Relaxed structures: Imma Zn2SnO4(001) [spinel (100)] on I-42m Cu2CdSiTe4(001)

1 cell of Zn2SnO4(001) on 1 of Cu2CdSiTe4(001), with [100] along [100]; the film is strained by +2.2% and −1.9% in the plane and −0.1% along its normal. The learned potential PET-MAD placed the film on the substrate, for up to three pairs of terminations. DFT then relaxed up to 6 Å on each side of the interface, with the rest of the substrate held and the rest of the film rigid, and the same atoms of each slab alone.

The strained slab of Imma Zn2SnO4(001) [spinel (100)] alone (48 O, 12 Sn and 24 Zn atoms), relaxed in r2SCAN+rVV10:
84
Lattice="6.1193 0 0 0 6.1193 0 0 0 38.4" pbc="T T F"
Zn 3.224 4.131 7.12
O 0.177 2.476 7.359
O 0.177 5.786 7.359
Zn 1.515 1.071 7.508
Zn 4.958 1.071 7.505
O 3.235 2.384 7.557
O 3.235 5.878 7.556
Zn 0.174 4.131 8.253
O 1.858 4.131 9.585
O 4.617 4.131 9.586
O 1.828 1.071 9.672
O 4.646 1.071 9.67
Sn 3.237 2.581 9.67
Sn 3.238 5.681 9.669
Zn 0.178 1.072 10.825
O 3.237 2.72 11.698
O 3.237 5.543 11.698
Zn 1.702 4.132 11.789
Zn 4.771 4.131 11.791
O 0.178 2.715 11.911
O 0.177 5.548 11.911
Zn 3.241 1.071 12.761
O 1.603 4.132 13.947
O 4.874 4.132 13.948
O 1.602 1.07 13.954
O 4.875 1.074 13.957
Sn 0.18 2.602 13.951
Sn 0.179 5.661 13.952
Zn 3.24 4.133 15.143
O 0.179 2.493 15.993
O 0.178 5.77 15.993
Zn 1.708 1.073 16.116
Zn 4.767 1.072 16.113
O 3.238 2.494 16.235
O 3.235 5.769 16.236
Zn 0.181 4.131 17.086
O 1.814 1.072 18.273
O 4.663 1.072 18.272
Sn 3.239 2.602 18.277
O 1.815 4.134 18.282
O 4.662 4.13 18.279
Sn 3.24 5.662 18.276
Zn 0.18 1.073 19.468
O 3.238 2.71 20.318
O 3.239 5.553 20.317
Zn 1.708 4.131 20.438
Zn 4.768 4.132 20.441
O 0.176 2.71 20.561
O 0.178 5.554 20.561
Zn 3.241 1.071 21.411
O 1.602 1.07 22.604
O 4.875 1.074 22.608
Sn 0.18 2.602 22.601
O 1.603 4.132 22.597
O 4.874 4.132 22.599
Sn 0.179 5.661 22.602
Zn 3.24 4.133 23.793
O 0.179 2.493 24.642
O 0.178 5.77 24.643
Zn 1.708 1.073 24.766
Zn 4.767 1.072 24.763
O 3.238 2.494 24.886
O 3.235 5.769 24.886
Zn 0.181 4.131 25.736
O 1.824 1.072 26.889
O 4.652 1.073 26.887
Sn 3.238 2.603 26.927
O 1.823 4.132 26.932
O 4.653 4.133 26.93
Sn 3.239 5.662 26.928
Zn 0.179 1.073 28.024
O 3.237 2.687 28.981
O 3.239 5.574 28.982
O 0.178 2.711 29.075
Zn 1.74 4.131 29.097
Zn 4.737 4.13 29.098
O 0.178 5.552 29.073
Zn 3.238 1.071 30.16
Sn 0.179 2.595 31.08
Sn 0.178 5.669 31.079
O 1.509 4.133 31.243
O 4.968 4.132 31.243
O 1.535 1.072 31.303
O 4.941 1.072 31.303

The interface (4 Cd, 8 Cu, 48 O, 4 Si, 12 Sn, 16 Te and 24 Zn atoms), relaxed in r2SCAN+rVV10:
116
Lattice="6.1193 0 0 0 6.1193 0 0 0 61.44" pbc="T T F"
Cu 3.054 0.032 6.824
Te 4.938 1.543 6.832
Te 1.202 4.6 6.828
Cd 3.054 3.055 8.368
Si 6.117 0.001 8.464
Te 1.423 1.406 10.038
Te 4.691 4.713 10.032
Cu 3.06 0 11.386
Cu 0 3.06 11.386
Te 4.465 1.655 12.742
Te 1.655 4.465 12.742
Cd 0 0 14.333
Si 3.06 3.06 14.333
Te 1.655 1.655 15.924
Te 4.465 4.465 15.924
Cu 3.06 0 17.28
Cu 0 3.06 17.28
Te 4.714 1.405 18.636
Te 1.405 4.714 18.636
Si 0 0 20.227
Cd 3.06 3.06 20.227
Te 1.405 1.405 21.818
Te 4.714 4.714 21.818
Cu 3.06 0 23.174
Cu 0 3.06 23.174
Te 4.465 1.662 24.527
Te 1.646 4.464 24.529
Cd 6.117 0.009 26.114
Si 3.055 3.062 26.134
Te 1.691 1.627 27.704
Te 4.45 4.474 27.697
Cu 0.023 3.038 29.194
O 4.492 0.035 30.457
Sn 3.054 1.502 30.528
O 4.479 2.997 30.472
O 1.719 3.115 30.472
Sn 3.139 4.613 30.519
O 1.702 6.083 30.461
Zn 0.036 0 31.628
O 3.068 1.636 32.547
O 3.129 4.483 32.541
Zn 4.63 3.035 32.634
Zn 1.564 3.087 32.633
O 0.042 1.634 32.738
O 0.034 4.487 32.738
Zn 3.097 6.117 33.631
O 4.74 0.004 34.793
Sn 0.045 1.53 34.78
O 1.458 3.065 34.773
O 4.738 3.055 34.773
Sn 0.032 4.59 34.781
O 1.455 6.116 34.792
Zn 3.099 3.061 35.964
O 0.038 1.421 36.814
O 0.037 4.698 36.814
Zn 1.567 0.001 36.937
Zn 4.626 0 36.935
O 3.097 1.422 37.057
O 3.094 4.697 37.057
Zn 0.04 3.059 37.908
O 1.673 0 39.095
O 4.522 0 39.094
Sn 3.098 1.53 39.098
O 1.674 3.062 39.104
O 4.521 3.058 39.1
Sn 3.099 4.59 39.098
Zn 0.039 0.001 40.289
O 3.097 1.638 41.139
O 3.097 4.481 41.139
Zn 1.567 3.059 41.26
Zn 4.627 3.06 41.262
O 0.034 1.638 41.382
O 0.037 4.482 41.382
Zn 3.099 -0.001 42.233
O 4.734 0.002 43.429
Sn 0.039 1.53 43.423
O 1.462 3.06 43.419
O 4.733 3.06 43.42
Sn 0.038 4.589 43.423
O 1.461 6.118 43.425
Zn 3.099 3.061 44.614
O 0.038 1.421 45.464
O 0.037 4.698 45.464
Zn 1.567 0.001 45.587
Zn 4.626 0 45.585
O 3.097 1.422 45.707
O 3.094 4.697 45.707
Zn 0.04 3.059 46.558
O 1.673 0 47.745
O 4.522 0 47.743
Sn 3.098 1.53 47.748
Sn 3.099 4.59 47.748
O 1.674 3.062 47.754
O 4.521 3.058 47.75
Zn 0.039 0.001 48.939
O 3.097 1.638 49.789
O 3.097 4.481 49.789
Zn 1.567 3.059 49.91
Zn 4.627 3.06 49.912
O 0.037 1.646 49.999
O 0.037 4.473 49.998
Zn 3.097 0 50.868
O 1.447 0 52.033
O 4.745 0.001 52.033
Sn 0.037 1.511 52.034
Sn 0.036 4.609 52.032
O 1.419 3.061 52.106
O 4.775 3.059 52.107
Zn 3.094 3.061 53.439
O 0.035 1.317 54.149
O 0.034 4.806 54.148
Zn 1.757 0.001 54.193
Zn 4.431 6.117 54.189
O 3.097 1.404 54.329
O 3.093 4.714 54.334
Zn 0.026 3.061 54.607

The strained slab of Imma Zn2SnO4(001) [spinel (100)] alone (48 O, 12 Sn and 24 Zn atoms), relaxed in r2SCAN+rVV10:
84
Lattice="6.1193 0 0 0 6.1193 0 0 0 38.4" pbc="T T F"
O 1.74 0.004 7.102
O 4.454 0.004 7.103
O 1.767 3.064 7.15
O 4.427 3.064 7.15
Sn 3.097 1.527 7.314
Sn 3.097 4.602 7.314
Zn 0.037 0.004 8.255
O 3.097 1.638 9.316
Zn 1.535 3.064 9.307
Zn 4.659 3.064 9.308
O 3.097 4.491 9.316
O 0.038 1.619 9.422
O 0.038 4.509 9.423
Zn 3.098 0.005 10.389
O 1.448 0.005 11.506
O 4.748 0.005 11.506
Sn 0.039 1.536 11.476
O 1.453 3.064 11.466
O 4.744 3.064 11.466
Sn 0.039 4.593 11.476
Zn 3.099 3.066 12.662
O 0.038 1.426 13.512
O 0.038 4.703 13.512
Zn 1.567 0.006 13.636
Zn 4.627 0.005 13.633
O 3.097 1.427 13.755
O 3.095 4.703 13.756
Zn 0.04 3.064 14.606
O 1.674 0.006 15.793
O 4.522 0.005 15.792
Sn 3.098 1.535 15.797
O 1.674 3.067 15.802
O 4.521 3.063 15.799
Sn 3.099 4.595 15.796
Zn 0.039 0.006 16.988
O 3.097 1.643 17.837
O 3.098 4.486 17.837
Zn 1.567 3.065 17.958
Zn 4.627 3.065 17.96
O 0.035 1.643 18.081
O 0.038 4.487 18.08
Zn 3.1 0.005 18.931
O 1.461 0.003 20.123
O 4.734 0.007 20.127
Sn 0.04 1.536 20.121
O 1.463 3.065 20.117
O 4.733 3.065 20.118
Sn 0.038 4.594 20.122
Zn 3.099 3.066 21.312
O 0.038 1.426 22.162
O 0.038 4.703 22.162
Zn 1.567 0.006 22.285
Zn 4.627 0.005 22.283
O 3.097 1.427 22.405
O 3.095 4.703 22.406
Zn 0.04 3.064 23.256
O 1.674 0.006 24.443
O 4.522 0.005 24.442
Sn 3.098 1.535 24.447
O 4.521 3.063 24.448
Sn 3.099 4.595 24.446
O 1.674 3.067 24.452
Zn 0.039 0.006 25.637
O 3.097 1.643 26.487
O 3.098 4.486 26.487
Zn 1.567 3.065 26.608
Zn 4.627 3.065 26.61
O 0.037 1.651 26.698
O 0.037 4.479 26.696
Zn 3.097 0.005 27.567
O 1.447 0.006 28.732
O 4.746 0.006 28.732
Sn 0.038 1.516 28.732
Sn 0.037 4.614 28.731
O 1.419 3.067 28.804
O 4.775 3.064 28.805
Zn 3.095 3.066 30.138
O 0.035 1.322 30.848
O 0.035 4.811 30.847
Zn 1.758 0.006 30.892
Zn 4.431 0.003 30.888
O 3.098 1.409 31.028
O 3.094 4.719 31.033
Zn 0.026 3.066 31.305
